Relaxed crystal structures

NaSiBO4 (P63), relaxed in r2SCAN+rVV10:
{"group": "P6_3", "cell": {"a": 8.002, "c": 7.652}, "sites": [["Na", "2a", 0, 0, 0], ["Na", "2b", "1/3", "2/3", 0.0352], ["Na", "2b", "1/3", "2/3", 0.4647], ["Si", "6c", 0.0228, 0.3389, 0.7197], ["B", "6c", 0.0189, 0.3384, 0.3395], ["O", "6c", 0.0739, 0.5299, 0.2641], ["O", "6c", 0.0965, 0.3682, 0.5191], ["O", "6c", 0.1115, 0.2506, 0.2394], ["O", "6c", 0.1905, 0.7898, 0.8431]]}

NaAlSiO4 (P63), relaxed in r2SCAN+rVV10:
{"group": "P6_3", "cell": {"a": 10.016, "c": 7.822}, "sites": [["Na", "2a", 0, 0, 0.995], ["Na", "6c", 0.523, 0.4807, 0.9841], ["Al", "2b", "1/3", "2/3", 0.1856], ["Si", "2b", "1/3", "2/3", 0.7624], ["Si", "6c", 0.3297, 0.1545, 0.297], ["Al", "6c", 0.3313, 0.1564, 0.6913], ["O", "2b", "1/3", "2/3", 0.9622], ["O", "6c", 0.3419, 0.0933, 0.4839], ["O", "6c", 0.281, 0.4939, 0.6881], ["O", "6c", 0.1714, 0.4957, 0.2491], ["O", "6c", 0.3027, 0.2999, 0.3167], ["O", "6c", 0.1727, 0.1879, 0.6951]]}

NaAlSiO4 (P63), no spin, relaxed in r2SCAN+rVV10:
{"group": "P6_3", "cell": {"a": 9.81, "c": 8.291}, "sites": [["Na", "2a", 0, 0, 0.995], ["Na", "6c", 1.0052, 0.4458, 0.9903], ["Al", "2b", "1/3", "2/3", 0.1898], ["Si", "2b", "1/3", "2/3", 0.7867], ["Si", "6c", 0.0838, 0.3272, 0.3065], ["Al", "6c", 0.0828, 0.3269, 0.6748], ["O", "2b", "1/3", "2/3", 0.9812], ["O", "6c", -0.0001, 0.298, 0.4822], ["O", "6c", 0.1661, 0.5252, 0.7218], ["O", "6c", 0.1549, 0.5102, 0.2566], ["O", "6c", 0.2204, 0.2806, 0.3191], ["O", "6c", 0.216, 0.2585, 0.6711]]}

NaAlSiO4 (P213), relaxed in r2SCAN+rVV10:
{"group": "P2_13", "cell": {"a": 7.314}, "sites": [["Na", "4a", 0.7724, 0.7724, 0.7724], ["Al", "4a", 0.2852, 0.2852, 0.2852], ["Si", "4a", 0.0228, 0.0228, 0.0228], ["O", "4a", 0.1492, 0.1492, 0.1492], ["O", "12b", 0.6276, 0.6669, 0.026]]}

NaAlSiO4 (P1), relaxed in r2SCAN+rVV10:
{"group": "P1", "cell": {"a": 5.133, "b": 15.204, "c": 7.408, "alpha": 96.88, "beta": 89.01, "gamma": 89.82}, "sites": [["Na", "1a", 0.75, 0.25, 0.17], ["Na", "1a", 0.2486, 0.2533, 0.8787], ["Na", "1a", 0.745, 0.7525, 0.2037], ["Na", "1a", 0.2485, 0.7506, 0.9076], ["Na", "1a", 0.2099, 0.0248, 0.5826], ["Na", "1a", 0.1221, 0.5089, 0.5739], ["Al", "1a", 0.2425, 0.1059, 0.1053], ["Si", "1a", 0.2447, 0.2653, 0.4113], ["Al", "1a", 0.2561, 0.4171, 0.1923], ["Si", "1a", 0.2331, 0.6104, 0.1315], ["Al", "1a", 0.2448, 0.7703, 0.4449], ["Si", "1a", 0.2487, 0.9171, 0.2121], ["Al", "1a", 0.7634, 0.8863, 0.9602], ["Si", "1a", 0.7435, 0.7228, 0.6508], ["Al", "1a", 0.7427, 0.5768, 0.8856], ["Si", "1a", 0.7687, 0.3829, 0.9366], ["Al", "1a", 0.7428, 0.2192, 0.6169], ["Si", "1a", 0.7538, 0.0752, 0.8602], ["O", "1a", 0.2603, 1.0246, 0.2499], ["O", "1a", 0.2539, 0.5311, 0.2585], ["O", "1a", 0.3325, 0.2101, 0.2161], ["O", "1a", 0.2978, 0.3696, 0.3956], ["O", "1a", 0.3228, 0.7052, 0.2381], ["O", "1a", 0.3076, 0.8799, 0.4049], ["O", "1a", 0.8262, -0.0289, 0.8309], ["O", "1a", 0.8282, 0.4656, 0.8257], ["O", "1a", 0.8205, 0.782, 0.8399], ["O", "1a", 0.8098, 0.621, 0.6815], ["O", "1a", 0.8173, 0.2887, 0.8129], ["O", "1a", 0.8231, 0.1131, 0.6687], ["O", "1a", 0.9313, 0.1246, 0.0224], ["O", "1a", 0.4455, 0.0939, 0.9088], ["O", "1a", 0.9584, 0.3786, 0.1079], ["O", "1a", 0.4729, 0.3801, 1.0159], ["O", "1a", -0.0627, 0.6241, 0.0636], ["O", "1a", 0.4165, 0.5953, 0.9484], ["O", "1a", -0.0354, 0.8822, 0.146], ["O", "1a", 0.4502, 0.8787, 1.05], ["O", "1a", -0.0627, 0.2463, 0.4393], ["O", "1a", 0.4095, 0.2309, 0.5753], ["O", "1a", -0.085, 0.7519, 0.4836], ["O", "1a", 0.4343, 0.7377, 0.6185]]}

NaSiBO4 (R3c), relaxed in r2SCAN+rVV10:
{"group": "R3c", "cell": {"a": 11.703, "c": 14.118}, "sites": [["Na", "18b", 0.8773, 0.7588, 0.95], ["B", "18b", -0.0013, 0.7521, 0.2648], ["Si", "18b", 0.7554, 0.7585, 0.2643], ["O", "18b", 0.9099, 0.8052, 0.2697], ["O", "18b", 0.7937, 0.6068, 0.0617], ["O", "18b", 0.0078, 0.2985, 0.8625], ["O", "18b", 0.2859, 0.301, 0.8714]]}

NaAlSiO4 (Pna21), relaxed in r2SCAN+rVV10:
{"group": "Pna2_1", "cell": {"a": 9.62, "b": 7.237, "c": 5.175}, "sites": [["Na", "4a", 0.1083, 0.5255, 0.25], ["Si", "4a", 0.4026, 0.2959, 0.2695], ["Al", "4a", 0.1825, 0.0114, 0.2688], ["O", "4a", 0.069, 0.1981, 0.224], ["O", "4a", 0.3555, 0.0829, 0.1989], ["O", "4a", 0.1786, -0.0571, 0.591], ["O", "4a", 0.138, 0.8259, 0.071]]}

NaAlSiO4 (P1), relaxed in r2SCAN+rVV10:
{"group": "P1", "cell": {"a": 10.252, "b": 10.22, "c": 10.14, "alpha": 60.07, "beta": 59.97, "gamma": 59.86}, "sites": [["Na", "1a", 0, 0, 0], ["Na", "1a", 0.0135, 0.0298, 0.5], ["Na", "1a", 0.0073, 0.5353, 0.4591], ["Na", "1a", 0.509, 0.5325, 0.895], ["Na", "1a", 0.4823, 0.4515, 0.4903], ["Na", "1a", 0.4981, 1.0308, 0.4013], ["Na", "1a", 0.5637, 0.9417, 0.958], ["Na", "1a", 0.9837, 0.4611, 0.9779], ["Al", "1a", 0.2237, 0.2887, 0.6554], ["Al", "1a", 0.2202, 0.2337, 0.2488], ["Al", "1a", 0.2739, 0.7674, 0.1348], ["Al", "1a", 0.3118, 0.7168, 0.6711], ["Al", "1a", 0.699, 0.2233, 0.7499], ["Al", "1a", 0.7664, 0.7294, 0.7478], ["Al", "1a", 0.771, 0.7923, 0.2205], ["Al", "1a", 0.7803, 0.2549, 0.2322], ["Si", "1a", 0.3323, 0.3482, 0.8697], ["Si", "1a", 0.4018, 0.9126, 0.7611], ["Si", "1a", 0.3996, 0.8558, 0.3044], ["Si", "1a", 0.3961, 0.3943, 0.2848], ["Si", "1a", 0.8498, 0.3485, 0.8566], ["Si", "1a", 0.8479, 0.4115, 0.3768], ["Si", "1a", 0.8993, 0.8893, 0.3649], ["Si", "1a", 0.9243, 0.8485, 0.844], ["O", "1a", 0.0224, 0.314, 0.7172], ["O", "1a", 0.0279, 0.2983, 0.3825], ["O", "1a", 0.0726, 0.8061, 0.2509], ["O", "1a", 0.1074, 0.8199, 0.7262], ["O", "1a", 0.2459, 0.3586, 0.7659], ["O", "1a", 0.2677, 0.8864, 0.9387], ["O", "1a", 0.2716, 0.0243, 0.3349], ["O", "1a", 0.3505, 0.0976, 0.6469], ["O", "1a", 0.2129, 0.3149, 0.0547], ["O", "1a", 0.271, 0.4228, 0.4567], ["O", "1a", 0.3759, 0.8264, 0.1773], ["O", "1a", 0.3753, 0.5667, 0.1428], ["O", "1a", 0.3614, 0.2771, 0.2528], ["O", "1a", 0.3584, 0.5183, 0.7996], ["O", "1a", 0.4222, 0.8007, 0.6762], ["O", "1a", 0.3812, 0.7122, 0.476], ["O", "1a", 0.5065, 0.2104, 0.85], ["O", "1a", 0.571, 0.8621, 0.7793], ["O", "1a", 0.5765, 0.8705, 0.2203], ["O", "1a", 0.5735, 0.307, 0.2994], ["O", "1a", 0.76, 0.5374, 0.8294], ["O", "1a", 0.7185, 0.3494, 0.5501], ["O", "1a", 0.7696, 0.911, 0.3013], ["O", "1a", 0.7329, 0.286, 0.8574], ["O", "1a", 0.8843, 0.7658, 0.5465], ["O", "1a", 0.8498, 0.7293, 0.8632], ["O", "1a", 0.8237, 0.0284, 0.755], ["O", "1a", 0.8304, 0.5924, 0.3386], ["O", "1a", 0.903, 0.8291, 1.0213], ["O", "1a", 0.8783, 0.2573, 0.0304], ["O", "1a", 0.8169, 0.4007, 0.2408], ["O", "1a", 0.8752, 0.0651, 0.3504]]}

NaAlSiO4 (P21/c), relaxed in r2SCAN+rVV10:
{"group": "P2_1/c", "cell": {"a": 8.824, "b": 9.93, "c": 8.902, "beta": 101.53}, "sites": [["Na", "4e", 0.8468, -0.0696, 0.369], ["Na", "4e", 0.6727, 0.317, 0.1495], ["Si", "4e", 0.4794, 0.0725, 0.2438], ["Si", "4e", 0.9449, 0.7932, 0.1002], ["Al", "4e", 0.105, 0.0614, 0.2235], ["Al", "4e", 0.5734, 0.8243, 0.1055], ["O", "4e", 0.0365, 0.1661, 1.0696], ["O", "4e", 0.3032, 0.0416, 0.2558], ["O", "4e", 0.5064, 0.1318, 0.0818], ["O", "4e", 0.2292, 0.3096, 0.3725], ["O", "4e", 1.0526, 0.8901, 0.2248], ["O", "4e", 0.0194, 0.1309, 0.3729], ["O", "4e", 0.547, 0.1843, 0.374], ["O", "4e", 0.5689, 0.9287, 0.2673]]}

NaAlSiO4 (Pc), no spin, relaxed in r2SCAN+rVV10:
{"group": "Pn", "cell": {"a": 5.128, "b": 7.92, "c": 15.251, "beta": 89.32}, "sites": [["Na", "2a", 0.75, 0.1526, 0.25], ["Na", "2a", 0.2442, 0.822, 0.2426], ["Na", "2a", 0.1091, 0.4803, 0.0583], ["Al", "2a", 0.2942, 0.1002, 0.096], ["Si", "2a", 0.2829, 0.3826, 0.2425], ["Al", "2a", 0.2983, 0.0985, 0.39], ["Si", "2a", 0.3108, 0.1235, 0.5992], ["Al", "2a", 0.2771, 0.408, 0.7424], ["Si", "2a", 0.2823, 0.1258, 0.8874], ["O", "2a", 0.2619, 0.1765, -0.01], ["O", "2a", 0.3672, 0.1483, 0.4968], ["O", "2a", 0.3701, 0.2861, 0.1523], ["O", "2a", 0.3723, 0.2719, 0.3248], ["O", "2a", 0.3743, 0.3045, 0.6453], ["O", "2a", 0.3787, 0.2859, 0.8297], ["O", "2a", 1.0053, 0.0175, 0.142], ["O", "2a", 0.5166, 0.9402, 0.1218], ["O", "2a", 0.9835, 0.0297, 0.3692], ["O", "2a", 0.504, 0.9382, 0.3493], ["O", "2a", -0.0317, 0.4088, 0.2386], ["O", "2a", 0.4396, 0.5609, 0.2422]]}

NaAlSiO4 (P1), no spin, relaxed in r2SCAN+rVV10:
{"group": "P1", "cell": {"a": 5.13, "b": 15.223, "c": 7.424, "alpha": 96.68, "beta": 89.87, "gamma": 89.91}, "sites": [["Na", "1a", 0.75, 0.25, 0.17], ["Na", "1a", 0.2474, 0.2432, 0.8679], ["Na", "1a", 0.7497, 0.7446, 0.1941], ["Na", "1a", 0.2526, 0.7496, 0.9069], ["Na", "1a", 0.1872, 0.0167, 0.5807], ["Na", "1a", 0.5786, 0.4934, 0.5079], ["Al", "1a", 0.2445, 0.1037, 0.1056], ["Si", "1a", 0.2538, 0.2654, 0.4103], ["Al", "1a", 0.244, 0.4157, 0.1831], ["Si", "1a", 0.2598, 0.6102, 0.1303], ["Al", "1a", 0.2375, 0.771, 0.4483], ["Si", "1a", 0.2544, 0.9147, 0.2109], ["Al", "1a", 0.765, 0.8839, 0.9585], ["Si", "1a", 0.7373, 0.7235, 0.6494], ["Al", "1a", 0.7553, 0.5767, 0.8784], ["Si", "1a", 0.7405, 0.3827, 0.9354], ["Al", "1a", 0.7528, 0.2212, 0.6215], ["Si", "1a", 0.7514, 0.0745, 0.8615], ["O", "1a", 0.2664, 0.022, 0.2476], ["O", "1a", 0.3124, 0.5275, 0.2444], ["O", "1a", 0.3317, 0.2069, 0.2191], ["O", "1a", 0.3198, 0.3674, 0.3818], ["O", "1a", 0.3212, 0.7044, 0.2485], ["O", "1a", 0.3062, 0.8798, 0.4066], ["O", "1a", 0.8195, 0.9702, 0.8302], ["O", "1a", 0.7663, 0.4627, 0.813], ["O", "1a", 0.826, 0.7796, 0.8399], ["O", "1a", 0.7891, 0.6196, 0.6702], ["O", "1a", 0.8234, 0.2885, 0.8228], ["O", "1a", 0.8277, 0.1145, 0.6735], ["O", "1a", 0.9297, 0.1225, 0.0259], ["O", "1a", 0.4436, 0.0938, 0.9086], ["O", "1a", 0.9234, 0.3926, 0.1162], ["O", "1a", 0.4436, 0.3695, 0.0049], ["O", "1a", 0.9625, 0.6148, 0.0567], ["O", "1a", 0.4458, 0.6096, 0.9541], ["O", "1a", 0.9704, 0.8795, 0.1428], ["O", "1a", 0.4558, 0.876, 0.0519], ["O", "1a", 0.9453, 0.2507, 0.4454], ["O", "1a", 0.4209, 0.2334, 0.5762], ["O", "1a", 0.9059, 0.7536, 0.4833], ["O", "1a", 0.4287, 0.7423, 0.6245]]}
